Relaxed structures from a DFT study of the gas-phase reaction Hf(CH3)2Cp2 + HOSiH2OSiH2OH → Hf(OSiH2OSiH2OH)(CH3)Cp2 + CH4; second reactant: a molecular model of a pair of neighbouring silanols, surface modeled: silica

They can include metastable forms and fragments. Learned potentials proposed many of the starting structures.

A free molecule (11 C, 18 H, 1 Hf, 3 O and 2 Si atoms, singlet), relaxed in ωB97X-D3(BJ):
35
pbc="F F F"
Hf 0.072 0.259 -0.654
C -0.04 1.677 1.117
H -0.682 1.28 1.923
H -0.452 2.669 0.862
H 0.971 1.863 1.525
C -1.699 -0.863 -2.007
H -1.432 -1.297 -2.97
C -2.166 0.464 -1.78
H -2.298 1.234 -2.539
C -2.418 0.605 -0.399
H -2.768 1.508 0.101
C -2.122 -0.633 0.233
H -2.191 -0.845 1.3
C -1.701 -1.541 -0.763
H -1.388 -2.572 -0.598
C 2.386 0.974 -1.343
H 3.196 0.702 -0.668
C 1.619 2.16 -1.29
H 1.757 2.982 -0.59
C 0.626 2.089 -2.3
H -0.125 2.851 -2.513
C 0.793 0.861 -2.989
H 0.197 0.513 -3.831
C 1.874 0.168 -2.392
H 2.239 -0.82 -2.674
O 1.086 -1.176 0.257
Si 1.087 -2.488 1.198
H 2.442 -2.703 1.763
H 0.661 -3.68 0.419
O 0.006 -2.338 2.428
Si -0.106 -1.356 3.732
H 0.155 -2.131 4.964
H -1.482 -0.793 3.73
O 1.016 -0.16 3.701
H 0.888 0.539 3.048

The reactants' complex (12 C, 22 H, 1 Hf, 3 O and 2 Si atoms, singlet), relaxed in ωB97X-D3(BJ):
40
pbc="F F F"
Hf 0.206 -0.823 0.979
C 0.091 -2.647 2.317
H -0.597 -2.472 3.163
H 1.065 -2.937 2.751
H -0.285 -3.526 1.765
C -2.002 -0.826 0.417
H -2.712 -0.13 0.894
H -2.34 -1.009 -0.616
H -2.163 -1.795 0.937
C 1.686 -0.382 -0.995
H 2.027 0.636 -1.175
C 0.509 -0.961 -1.521
H -0.206 -0.469 -2.178
C 0.424 -2.297 -1.05
H -0.383 -2.999 -1.26
C 1.562 -2.552 -0.249
H 1.79 -3.486 0.26
C 2.334 -1.365 -0.196
H 3.273 -1.237 0.341
C 0.952 1.519 1.452
H 1.331 2.13 0.634
C -0.39 1.456 1.895
H -1.23 2.001 1.468
C -0.453 0.55 2.984
H -1.354 0.259 3.524
C 0.858 0.075 3.236
H 1.141 -0.637 4.009
C 1.725 0.66 2.283
H 2.801 0.501 2.212
O 0.764 2.811 -1.778
H -0.033 2.71 -1.236
Si 0.512 2.541 -3.382
H 0.479 3.821 -4.13
H 1.599 1.674 -3.89
O -0.926 1.774 -3.585
Si -2.282 1.627 -2.679
H -2.857 0.283 -2.918
H -3.224 2.71 -3.036
O -1.892 1.813 -1.086
H -1.803 0.997 -0.56
